Relaxed structures from a DFT study of interstitial H in amorphous InGaZnO4 of low density (5.53 g/cm³)

They can include metastable forms and reference structures, such as a clean host or a free molecule. Learned potentials proposed many of the starting structures, and made any amorphous part.

A periodic cell (Ga24HIn24O96Zn24, net moment 1 μB), relaxed in r2SCAN:
169
Lattice="13.19 0 0 0 13.19 0 0 0 13.19" pbc="T T T"
In 8.048 4.714 0.177
O 5.716 0.856 0.289
Zn 8.556 7.592 0.251
O 11.332 11.685 0.336
In 11.42 4.661 0.367
Ga 3.173 7.169 0.445
O 0.349 0.705 0.535
Zn 12.078 7.897 0.526
Ga 5.805 9.338 0.634
Zn 9.445 12.569 0.628
O 9.959 1.232 0.695
O 4.426 3.667 0.678
O 10.05 8.746 0.658
O 4.662 7.968 1.17
O 7.44 2.992 1.256
Zn 11.797 1.204 1.441
O 7.704 6.387 1.589
O 0.697 11.148 1.625
Zn 1.436 4.464 1.735
O 9.793 4.654 1.708
O 2.297 6.292 1.779
O 3.366 12.678 1.773
Zn 1.476 12.988 1.945
O 12.765 4.699 2.018
Ga 12.092 11.27 1.973
O 8.729 11.459 2.009
In 6.487 1.272 2.16
O 12.931 7.843 2.227
O 6.749 9.169 2.298
In 9.227 2.668 2.418
Ga 4.247 3.762 2.488
In 9.071 9.498 2.502
In 5.982 7.053 2.692
O 11.599 12.793 2.932
O 11.277 2.421 2.965
Ga 1.26 7.171 3.011
O 2.544 3.612 3.073
O 5.257 5.15 3.131
O 11.139 10.157 3.1
O 6.071 12.668 3.175
O 8.261 1.07 3.262
Ga 4.28 12.397 3.319
O 5.373 2.556 3.413
In 9.136 5.882 3.387
O 0.891 0.859 3.481
Ga 12.01 4.038 3.543
O 9.755 7.847 3.509
Zn 11.663 8.318 3.606
In 8.078 12.314 3.808
Ga 6.008 9.851 3.92
O 4.373 10.688 3.981
Zn 12.255 1.044 4.086
O 8.395 3.898 4.124
O 2.094 8.439 4.087
Ga 6.567 4.372 4.264
O 10.942 5.239 4.412
O 7.193 6.249 4.41
O 3.629 0.412 4.528
O 0.957 5.946 4.463
O 5.394 8.231 4.546
Zn 11.07 11.586 4.489
O 7.625 10.379 4.579
Zn 1.693 4.148 4.706
Ga 1.937 1 4.917
O 13.069 3.362 4.972
Zn 3.109 9.704 5.032
O 12.536 8.027 5.33
In 4.767 1.974 5.381
O 9.41 12.058 5.467
Zn 12.221 6.091 5.574
Zn 1.311 7.556 5.606
O 2.549 2.615 5.845
O 5.864 3.674 5.822
Ga 6.478 7.354 5.773
O 11.611 1.155 5.868
O 12.086 10.938 5.926
Zn 9.11 3.766 6.106
O 1.516 13.118 6.334
Ga 12.251 2.753 6.546
O 7.891 8.251 6.559
In 8.337 10.408 6.685
O 2.71 10.426 6.797
In 10.011 0.301 6.911
O 8.761 1.992 6.946
O 8.18 5.29 6.912
In 11.737 9.054 6.9
O 4.906 0.675 6.997
O 10.892 3.834 7.128
O 5.49 6.577 7.09
O 10.726 6.857 7.128
Zn 6.313 4.838 7.328
In 0.015 11.97 7.276
O 13.135 5.583 7.367
Ga 8.874 6.912 7.427
O 1.817 7.64 7.394
O 6.514 11.091 7.391
In 3.194 12.641 7.519
Ga 2.013 2.826 7.663
O 9.98 9.639 7.799
O 0.252 2.343 7.931
H 4.479 8.809 7.916
Ga 11.428 5.36 8.031
Ga 1.929 9.337 8.072
O 0.096 9.922 8.133
O 2.412 4.514 8.187
Zn 6.819 12.751 8.208
O 8.831 12.381 8.281
O 11.642 13.026 8.346
Ga 1.458 6.1 8.394
Zn 5.069 1.947 8.517
Zn 5.308 10.215 8.585
O 3.075 1.709 8.736
O 5.483 3.858 8.847
Zn 5.033 7.428 8.793
In 8.258 2.245 8.929
O 1.34 12.527 8.947
O 4.079 11.604 9.075
O 8.917 7.313 9.231
O 6.583 1.084 9.261
In 13.101 0.862 9.512
Zn 3.834 4.78 9.521
O 3.296 6.672 9.466
Ga 9.981 8.901 9.52
O 8.254 4.177 9.586
O 11.282 5.261 9.848
O 5.852 8.944 9.85
O 11.681 8.143 9.88
O 6.058 6.283 10.038
O 1.987 9.259 9.952
In 10.088 12.507 10.016
Ga 6.585 4.566 10.242
O 0.817 6.526 10.172
O 9.434 1.303 10.286
In 12.997 9.8 10.297
O 11.069 10.678 10.29
Ga 2.921 1.773 10.603
In 2.634 11.614 10.573
Zn 9.505 5.221 10.657
Ga 12.236 6.586 10.72
In 7.385 7.751 10.724
O 1.093 1.892 10.922
Ga 2.349 7.428 10.883
O 8.885 9.33 10.949
O 3.687 3.406 10.98
O 11.758 0.469 11.124
O 3.455 0.258 11.416
O 0.677 11.405 11.439
O 8.487 6.328 11.95
In 10.37 1.999 11.951
O 6.575 4.036 11.963
O 9.042 11.835 12.009
Zn 7.541 10.641 12.087
O 9.785 3.984 12.237
O 3.31 6.038 12.185
In 10.486 10.133 12.283
O 12.574 9.283 12.438
Zn 12.705 12.591 12.421
O 11.943 6.369 12.518
O 3.175 10.898 12.489
Ga 3.291 4.25 12.558
O 2.097 8.239 12.574
Ga 0.62 2.245 12.668
O 7.086 8.7 12.68
Zn 5.862 2.618 12.903
O 12.101 2.799 12.926
In 1.326 10.137 13.101
O 5.927 11.026 13.143
In 4.392 12.492 13.115
O 1.668 3.634 13.185

A periodic cell (Ga24HIn24O96Zn24, net moment 1 μB), relaxed in HSE06:
169
Lattice="13.19 0 0 0 13.19 0 0 0 13.19" pbc="T T T"
O 1.669 3.634 0.008
In 8.044 4.7 0.176
Zn 8.552 7.583 0.218
O 5.72 0.846 0.303
O 11.337 11.671 0.334
In 11.414 4.661 0.377
Ga 3.176 7.182 0.447
O 0.341 0.717 0.537
Zn 12.094 7.898 0.516
O 10.033 8.757 0.63
Ga 5.821 9.325 0.617
Zn 9.45 12.553 0.631
O 9.968 1.22 0.701
O 4.42 3.668 0.676
O 4.683 7.957 1.158
O 7.449 2.986 1.264
Zn 11.792 1.191 1.459
O 7.709 6.378 1.567
O 0.7 11.147 1.6
Zn 1.434 4.501 1.733
O 9.79 4.644 1.713
O 2.284 6.334 1.783
O 3.373 12.666 1.768
Zn 1.481 12.991 1.941
O 12.756 4.687 2.013
Ga 12.102 11.27 1.969
O 8.745 11.457 2.039
In 6.488 1.269 2.163
O 12.924 7.845 2.229
O 6.766 9.169 2.275
In 9.222 2.664 2.43
Ga 4.253 3.759 2.486
In 9.093 9.498 2.465
In 6.002 7.034 2.668
O 11.626 12.792 2.933
O 11.269 2.428 2.97
Ga 1.252 7.195 3.027
O 2.551 3.657 3.071
O 5.291 5.133 3.108
O 11.146 10.164 3.097
O 8.26 1.054 3.248
O 6.072 12.669 3.172
Ga 4.286 12.39 3.314
O 5.349 2.529 3.399
In 9.14 5.878 3.371
O 0.905 0.85 3.494
Ga 12.003 4.048 3.543
O 9.745 7.845 3.467
Zn 11.654 8.318 3.601
In 8.064 12.309 3.815
Ga 5.999 9.831 3.89
O 4.371 10.677 3.971
Zn 12.267 1.063 4.085
O 8.401 3.885 4.124
O 2.056 8.459 4.123
Ga 6.583 4.37 4.261
O 10.937 5.256 4.391
O 7.213 6.231 4.39
O 3.632 0.403 4.519
O 0.938 5.959 4.459
O 5.424 8.197 4.493
Zn 11.065 11.594 4.481
O 7.577 10.399 4.594
Zn 1.676 4.156 4.699
Ga 1.948 0.985 4.926
O 13.056 3.361 4.968
Zn 3.073 9.744 5.031
In 4.751 1.975 5.364
O 12.498 8.047 5.35
O 9.398 12.044 5.472
Zn 12.147 6.122 5.609
Zn 1.277 7.534 5.624
Ga 6.481 7.331 5.745
O 2.541 2.608 5.843
O 5.855 3.661 5.796
O 11.617 1.149 5.87
O 12.096 10.993 5.936
Zn 9.1 3.749 6.13
O 1.535 13.105 6.342
Ga 12.254 2.747 6.545
O 7.902 8.223 6.518
In 8.321 10.357 6.647
O 2.717 10.428 6.82
In 10.032 0.285 6.909
O 8.157 5.272 6.912
In 11.746 9.128 6.886
O 4.861 0.701 6.983
O 8.793 1.975 6.979
O 10.904 3.83 7.128
O 5.482 6.581 7.059
O 10.712 6.819 7.133
Zn 6.277 4.832 7.309
In 0.028 12 7.293
O 13.126 5.597 7.382
Ga 8.867 6.886 7.408
O 1.803 7.645 7.407
O 6.579 11.09 7.452
In 3.198 12.653 7.532
Ga 2.019 2.827 7.661
O 9.974 9.633 7.775
O 0.259 2.345 7.927
Ga 11.429 5.345 8.049
H 4.507 8.828 7.957
Ga 1.918 9.34 8.079
O 0.092 9.95 8.135
O 2.397 4.518 8.181
O 8.894 12.426 8.326
Zn 6.917 12.74 8.263
Ga 1.449 6.104 8.406
O 11.671 13.052 8.352
Zn 5.081 1.939 8.51
Zn 5.315 10.264 8.621
O 3.077 1.731 8.751
Zn 5.02 7.375 8.793
O 5.478 3.857 8.851
In 8.291 2.219 8.953
O 1.346 12.56 8.959
O 4.058 11.622 9.089
O 8.893 7.333 9.196
O 6.6 1.092 9.254
In 13.112 0.886 9.518
Zn 3.815 4.76 9.519
O 3.278 6.659 9.48
Ga 9.972 8.889 9.497
O 8.256 4.147 9.588
O 5.832 8.927 9.828
O 11.275 5.266 9.86
O 11.669 8.151 9.895
O 6.076 6.265 10.045
O 1.956 9.245 9.952
In 10.129 12.527 10.038
Ga 6.592 4.549 10.241
O 0.804 6.526 10.183
O 9.431 1.298 10.34
In 12.99 9.802 10.297
O 11.076 10.69 10.294
Ga 2.919 1.784 10.612
In 2.623 11.659 10.583
Zn 9.505 5.172 10.674
Ga 12.225 6.59 10.728
In 7.393 7.731 10.702
O 1.096 1.897 10.936
Ga 2.333 7.432 10.885
O 8.888 9.321 10.927
O 3.678 3.412 10.994
O 11.775 0.486 11.123
O 3.463 0.277 11.427
O 0.674 11.403 11.431
O 8.485 6.309 11.935
In 10.377 1.998 11.98
O 6.597 4.009 11.957
O 9.049 11.813 12.018
Zn 7.539 10.632 12.067
O 3.289 6.042 12.201
O 9.782 3.971 12.264
In 10.489 10.13 12.265
O 12.581 9.286 12.431
Zn 12.706 12.593 12.422
O 11.932 6.361 12.524
O 3.161 10.93 12.476
Ga 3.282 4.257 12.566
O 2.118 8.26 12.572
O 7.08 8.69 12.643
Ga 0.614 2.258 12.677
Zn 5.854 2.615 12.915
O 12.1 2.82 12.911
In 1.331 10.146 13.081
O 5.913 11.007 13.117
In 4.399 12.491 13.117

A periodic cell (Ga24HIn24O96Zn24, charge -1), relaxed in r2SCAN:
169
Lattice="13.19 0 0 0 13.19 0 0 0 13.19" pbc="T T T"
In 8.06 4.695 0.177
Zn 8.559 7.584 0.212
O 5.734 0.831 0.308
O 11.339 11.681 0.33
In 11.428 4.645 0.368
O 0.357 0.695 0.524
Ga 3.183 7.166 0.452
Zn 12.074 7.894 0.527
Ga 5.815 9.339 0.629
Zn 9.441 12.551 0.618
O 9.966 1.217 0.689
O 4.438 3.659 0.671
O 10.045 8.739 0.651
O 4.674 7.966 1.171
O 7.452 2.983 1.282
Zn 11.806 1.193 1.433
O 7.723 6.385 1.58
O 0.705 11.139 1.632
Zn 1.453 4.476 1.729
O 9.802 4.64 1.708
O 2.3 6.31 1.798
O 3.372 12.684 1.781
Zn 1.478 12.985 1.939
O 12.78 4.691 2.01
Ga 12.096 11.263 1.966
O 8.734 11.46 2.022
In 6.504 1.255 2.175
O 12.91 7.835 2.232
O 6.742 9.197 2.299
In 9.241 2.653 2.431
Ga 4.266 3.757 2.483
In 9.063 9.491 2.481
In 6.01 7.053 2.684
O 11.612 12.781 2.933
O 11.296 2.418 2.954
Ga 1.252 7.202 3.013
O 2.56 3.629 3.071
O 5.295 5.137 3.114
O 11.138 10.15 3.089
O 6.068 12.658 3.196
O 8.276 1.048 3.275
Ga 4.274 12.415 3.338
O 5.359 2.527 3.402
In 9.16 5.874 3.384
O 0.896 0.863 3.473
Ga 12.033 4.033 3.541
O 9.743 7.848 3.502
Zn 11.648 8.315 3.622
In 8.081 12.293 3.832
Ga 5.964 9.85 3.934
O 4.326 10.699 4.007
Zn 12.259 1.028 4.085
O 8.421 3.882 4.131
O 2.043 8.514 4.079
Ga 6.601 4.386 4.269
O 10.975 5.252 4.395
O 7.227 6.237 4.408
O 0.983 5.983 4.468
O 5.428 8.194 4.507
Zn 11.095 11.553 4.499
O 3.605 0.418 4.551
O 7.574 10.389 4.611
Zn 1.721 4.2 4.708
Ga 1.927 1.072 4.914
O 13.101 3.375 4.967
Zn 2.868 9.931 4.998
O 12.512 8.025 5.339
In 4.764 2 5.374
O 9.435 12.02 5.469
Zn 12.224 6.094 5.601
Zn 1.304 7.604 5.607
O 11.575 1.208 5.834
O 2.578 2.685 5.836
O 5.88 3.686 5.811
Ga 6.496 7.35 5.765
O 12.131 10.923 5.928
Zn 9.107 3.731 6.128
O 1.468 0.152 6.415
Ga 12.264 2.767 6.536
O 7.926 8.23 6.538
In 8.331 10.385 6.711
O 2.345 10.674 6.709
In 10.06 0.261 6.912
O 8.781 1.949 6.949
O 8.182 5.269 6.909
O 4.915 0.715 6.985
In 11.79 9.058 6.95
O 10.891 3.829 7.124
O 5.491 6.602 7.079
O 10.742 6.831 7.147
In 0.187 11.854 7.25
Zn 6.301 4.859 7.328
O 13.146 5.546 7.375
Ga 8.888 6.886 7.421
O 1.74 7.655 7.399
O 6.503 11.075 7.394
In 3.173 12.757 7.543
Ga 2.016 2.854 7.659
O 9.989 9.604 7.81
O 0.246 2.403 7.946
Ga 11.441 5.336 8.047
H 3.905 9.081 8.016
Ga 2.182 9.322 8.084
O 2.438 4.528 8.205
O 0.152 9.871 8.167
Zn 6.826 12.71 8.236
O 8.849 12.356 8.278
O 11.695 12.971 8.305
Ga 1.465 6.11 8.402
Zn 5.094 1.952 8.511
Zn 5.235 10.211 8.573
O 3.081 1.72 8.727
O 5.5 3.841 8.837
Zn 5.006 7.41 8.787
In 8.267 2.206 8.924
O 1.366 12.55 8.973
O 4.063 11.667 9.06
O 8.91 7.261 9.234
O 6.587 1.054 9.269
In 13.106 0.859 9.462
Zn 3.875 4.816 9.537
O 3.266 6.688 9.467
Ga 9.968 8.852 9.522
O 8.274 4.142 9.575
O 5.917 8.885 9.702
O 11.289 5.235 9.863
O 11.667 8.123 9.9
O 1.99 9.262 10.005
In 10.13 12.487 9.991
O 6 6.204 10.107
Ga 6.609 4.523 10.248
O 0.811 6.522 10.189
O 9.438 1.271 10.287
In 13.018 9.779 10.275
O 11.09 10.668 10.298
Ga 2.923 1.78 10.597
Zn 9.498 5.22 10.646
In 2.634 11.628 10.576
Ga 12.234 6.571 10.731
In 7.332 7.73 10.692
O 1.093 1.895 10.903
Ga 2.332 7.462 10.883
O 3.701 3.408 10.975
O 8.898 9.289 10.96
O 11.775 0.476 11.1
O 3.453 0.277 11.439
O 0.679 11.399 11.443
In 10.377 1.987 11.942
O 8.468 6.305 11.938
O 6.636 3.948 11.956
Zn 7.549 10.602 12.046
O 9.044 11.81 12.007
O 9.798 3.973 12.235
O 3.312 6.034 12.197
In 10.498 10.12 12.27
O 12.579 9.272 12.44
Zn 12.703 12.588 12.399
O 11.939 6.359 12.53
O 3.176 10.904 12.493
Ga 3.297 4.246 12.553
O 2.096 8.234 12.6
Ga 0.628 2.235 12.653
O 7.077 8.68 12.67
Zn 5.862 2.587 12.913
O 12.109 2.784 12.925
In 1.324 10.135 13.093
O 5.935 11.018 13.114
In 4.399 12.483 13.12
O 1.679 3.62 13.187

A periodic cell (Ga24HIn24O96Zn24, charge -1), relaxed in HSE06:
169
Lattice="13.19 0 0 0 13.19 0 0 0 13.19" pbc="T T T"
O 1.676 3.623 0.008
In 8.054 4.683 0.174
Zn 8.563 7.573 0.184
O 5.734 0.826 0.32
O 11.343 11.667 0.324
In 11.419 4.645 0.375
O 0.349 0.707 0.522
Ga 3.19 7.179 0.453
Zn 12.093 7.896 0.518
O 10.04 8.746 0.626
Ga 5.834 9.329 0.622
Zn 9.445 12.533 0.617
O 9.97 1.205 0.69
O 4.428 3.659 0.671
O 4.697 7.956 1.162
O 7.457 2.978 1.287
Zn 11.798 1.185 1.443
O 7.726 6.377 1.563
O 0.709 11.14 1.605
Zn 1.447 4.513 1.727
O 9.795 4.632 1.709
O 2.289 6.351 1.798
O 3.379 12.673 1.775
Zn 1.484 12.99 1.932
O 12.768 4.684 2.006
Ga 12.107 11.267 1.958
O 8.75 11.456 2.051
In 6.502 1.257 2.178
O 12.91 7.84 2.235
O 6.758 9.196 2.29
In 9.233 2.651 2.441
In 9.093 9.49 2.443
Ga 4.268 3.759 2.482
In 6.026 7.04 2.665
O 11.639 12.785 2.928
O 11.284 2.429 2.955
Ga 1.25 7.222 3.03
O 2.565 3.675 3.069
O 5.323 5.126 3.094
O 11.15 10.159 3.084
O 6.069 12.664 3.192
O 8.273 1.036 3.259
Ga 4.28 12.41 3.331
O 5.336 2.509 3.389
In 9.157 5.873 3.365
O 0.911 0.859 3.483
Ga 12.024 4.047 3.541
O 9.738 7.847 3.462
Zn 11.645 8.317 3.614
In 8.067 12.29 3.837
Ga 5.958 9.836 3.914
O 4.326 10.693 3.996
Zn 12.271 1.054 4.079
O 8.419 3.876 4.128
O 2.012 8.521 4.121
Ga 6.61 4.388 4.267
O 10.959 5.263 4.377
O 7.238 6.23 4.391
O 3.611 0.416 4.535
O 0.959 5.991 4.461
O 5.443 8.173 4.473
Zn 11.091 11.57 4.484
O 7.526 10.415 4.637
Zn 1.7 4.207 4.703
Ga 1.939 1.059 4.921
O 13.084 3.369 4.96
Zn 2.869 9.936 5.006
In 4.745 2.004 5.359
O 12.466 8.048 5.364
O 9.424 12.01 5.471
Zn 12.12 6.131 5.645
Zn 1.258 7.573 5.628
Ga 6.494 7.335 5.746
O 11.583 1.194 5.835
O 2.569 2.681 5.833
O 5.859 3.683 5.786
O 12.142 10.993 5.932
Zn 9.098 3.714 6.15
O 1.494 0.141 6.421
Ga 12.266 2.755 6.534
O 7.932 8.203 6.509
In 8.317 10.339 6.682
O 2.357 10.675 6.728
In 10.079 0.245 6.909
O 8.149 5.246 6.905
In 11.8 9.152 6.931
O 4.876 0.736 6.969
O 8.81 1.932 6.981
O 10.903 3.816 7.128
O 5.487 6.611 7.064
O 10.715 6.772 7.151
Zn 6.26 4.852 7.316
In 0.199 11.889 7.269
O 13.134 5.561 7.391
Ga 8.873 6.853 7.408
O 1.728 7.662 7.414
O 6.558 11.056 7.461
In 3.181 12.759 7.555
Ga 2.023 2.855 7.658
O 9.985 9.59 7.789
O 0.255 2.401 7.94
H 3.909 9.07 8.006
Ga 11.443 5.311 8.07
Ga 2.188 9.324 8.089
O 2.423 4.533 8.202
O 0.141 9.909 8.169
O 8.907 12.388 8.312
Zn 6.913 12.687 8.289
O 11.721 12.998 8.31
Ga 1.455 6.117 8.412
Zn 5.106 1.939 8.506
Zn 5.238 10.214 8.603
O 3.084 1.738 8.74
O 5.493 3.836 8.841
Zn 5.002 7.397 8.794
In 8.296 2.179 8.947
O 1.375 12.584 8.984
O 4.044 11.66 9.067
O 8.889 7.263 9.207
O 6.604 1.054 9.26
In 13.118 0.882 9.47
Zn 3.859 4.803 9.536
O 3.26 6.683 9.481
Ga 9.963 8.818 9.498
O 8.273 4.111 9.579
O 5.917 8.87 9.714
O 11.286 5.238 9.88
O 11.663 8.128 9.912
O 1.966 9.253 9.997
In 10.171 12.505 10.005
O 6.019 6.191 10.098
Ga 6.612 4.509 10.245
O 0.806 6.522 10.2
O 9.433 1.259 10.337
In 13.015 9.784 10.27
O 11.109 10.691 10.306
Ga 2.922 1.79 10.603
In 2.63 11.665 10.582
Zn 9.496 5.178 10.66
Ga 12.231 6.575 10.739
In 7.336 7.718 10.679
O 1.097 1.9 10.917
Ga 2.324 7.47 10.882
O 8.92 9.269 10.943
O 3.691 3.415 10.989
O 11.791 0.497 11.097
O 3.469 0.292 11.438
O 0.681 11.4 11.433
O 8.459 6.287 11.926
In 10.381 1.986 11.966
O 6.648 3.931 11.951
Zn 7.544 10.592 12.031
O 9.047 11.783 12.016
O 3.299 6.036 12.214
In 10.504 10.115 12.248
O 9.793 3.961 12.256
O 12.592 9.273 12.43
Zn 12.705 12.589 12.395
O 11.93 6.352 12.535
O 3.164 10.937 12.48
Ga 3.287 4.252 12.562
O 2.125 8.257 12.593
Ga 0.62 2.249 12.66
O 7.085 8.681 12.652
Zn 5.853 2.589 12.924
O 12.105 2.803 12.914
In 1.33 10.145 13.071
O 5.921 11.003 13.102
In 4.406 12.484 13.12

A periodic cell (Ga24HIn24O96Zn24, charge +1), relaxed in r2SCAN:
169
Lattice="13.19 0 0 0 13.19 0 0 0 13.19" pbc="T T T"
O 1.667 3.718 0.003
Zn 8.421 7.633 0.136
In 8.016 4.746 0.172
O 5.651 0.908 0.351
In 11.4 4.721 0.401
Zn 12.935 7.699 0.372
O 11.42 11.806 0.415
Ga 3.161 7.202 0.466
Ga 5.825 9.386 0.532
O 0.379 0.793 0.59
O 9.696 8.947 0.576
O 9.956 1.279 0.737
O 4.434 3.804 0.667
Zn 9.463 12.617 0.67
O 4.667 8.032 1.09
O 7.43 3.014 1.269
Zn 11.794 1.226 1.495
O 7.653 6.421 1.497
O 0.75 11.216 1.641
O 9.772 4.691 1.728
Zn 1.432 4.443 1.784
O 2.424 6.224 1.815
O 3.388 12.606 1.802
O 12.765 4.723 2.038
Zn 1.528 13.048 1.989
Ga 12.164 11.34 2.053
O 8.8 11.547 2.073
In 6.473 1.284 2.202
O 13.184 7.84 2.237
O 6.751 9.193 2.207
In 9.21 2.708 2.444
Ga 4.237 3.848 2.481
In 9.085 9.559 2.528
In 5.989 7.097 2.633
O 11.261 2.445 3.002
O 11.617 12.833 3.011
O 2.555 3.586 3.095
Ga 1.438 7.098 3.108
O 11.211 10.164 3.1
O 5.225 5.239 3.152
O 6.107 12.626 3.17
O 8.224 1.148 3.346
O 5.402 2.657 3.397
In 9.172 5.918 3.399
O 9.841 7.854 3.398
Ga 4.305 12.35 3.365
O 0.912 0.848 3.542
Zn 11.755 8.293 3.48
Ga 12.006 4.061 3.567
Ga 6.094 9.938 3.83
In 8.131 12.379 3.847
Zn 12.277 1.099 4.146
O 8.392 3.947 4.142
O 4.439 10.673 4.079
Ga 6.561 4.412 4.226
O 2.294 8.308 4.211
O 7.222 6.314 4.336
O 10.955 5.262 4.44
O 3.699 0.485 4.467
O 0.994 5.894 4.523
O 5.457 8.319 4.549
O 7.753 10.348 4.479
Zn 11.118 11.571 4.536
Zn 1.682 4.085 4.736
Ga 1.993 0.92 4.95
O 13.045 3.316 4.974
Zn 3.658 9.209 5.184
O 12.536 8.018 5.279
In 4.776 2.054 5.354
O 9.449 12.063 5.504
Zn 12.217 6.102 5.625
Zn 1.311 7.56 5.645
Ga 6.547 7.365 5.742
O 5.891 3.728 5.804
O 2.527 2.562 5.884
O 12.201 10.975 5.947
O 11.688 1.096 5.964
Zn 9.027 3.753 6.129
O 1.666 12.927 6.318
O 7.947 8.266 6.535
Ga 12.243 2.77 6.576
In 8.385 10.402 6.626
O 8.174 5.359 6.922
O 5.428 6.593 6.945
In 11.907 9.091 6.897
In 10.021 0.312 6.965
O 4.925 0.803 6.998
O 8.705 1.961 6.963
O 3.417 9.556 7.121
O 10.801 3.741 7.155
O 10.758 6.826 7.177
Zn 6.301 4.891 7.311
O 6.563 11.103 7.329
In 0.023 12.069 7.335
O 13.068 5.32 7.366
Ga 8.92 6.957 7.45
O 1.286 7.608 7.502
Ga 1.992 2.86 7.682
O 10.087 9.661 7.704
In 3.198 12.999 7.727
O 0.252 2.32 7.951
Ga 11.348 5.269 8.034
O 2.425 4.53 8.172
Ga 1.998 9.144 8.208
O 0.249 10.039 8.186
Zn 5.051 10.214 8.199
Zn 6.852 12.717 8.232
O 8.855 12.402 8.344
Ga 1.319 5.996 8.418
O 11.62 13.006 8.449
Zn 5.154 2.019 8.51
Zn 4.886 7.339 8.63
O 3.095 1.777 8.778
O 5.481 3.883 8.817
In 8.255 2.215 8.962
O 3.973 11.628 9.025
O 1.329 12.698 9.005
O 6.578 1.041 9.296
O 8.888 7.455 9.264
O 3.159 6.72 9.376
O 5.762 8.876 9.356
Zn 3.857 4.858 9.501
Ga 9.946 9.039 9.451
H 7.575 9.958 9.476
In 13.034 0.938 9.585
O 8.232 4.177 9.554
O 11.194 5.239 9.854
O 11.637 8.149 9.883
O 5.876 6.203 10.039
O 1.915 9.134 10.091
In 10.047 12.495 10.103
Ga 6.573 4.55 10.243
O 0.75 6.397 10.215
O 8.251 9.886 10.178
In 12.968 9.779 10.325
O 9.398 1.307 10.37
O 10.906 10.531 10.389
In 7.142 7.772 10.545
In 2.601 11.69 10.576
Ga 2.906 1.842 10.652
Zn 9.426 5.249 10.661
Ga 12.161 6.562 10.69
Ga 2.255 7.356 10.908
O 1.076 1.959 10.963
O 3.67 3.485 10.975
O 11.725 0.476 11.19
O 3.426 0.306 11.448
O 0.647 11.429 11.431
O 8.349 6.388 11.833
O 6.608 3.99 11.947
In 10.345 2.058 11.999
Zn 7.525 10.74 11.993
O 3.276 6.137 12.14
O 9.125 11.788 12.077
O 9.767 4.063 12.262
O 7.022 8.787 12.439
O 3.199 10.89 12.443
Ga 3.278 4.333 12.547
O 12.049 6.366 12.514
O 12.609 9.31 12.492
In 10.649 10.203 12.497
Zn 12.781 12.688 12.47
Ga 0.606 2.332 12.706
O 1.841 8.153 12.737
O 12.079 2.858 12.941
Zn 5.842 2.656 12.954
In 1.366 10.217 13.125
O 5.95 11.098 13.109
In 4.386 12.517 13.133
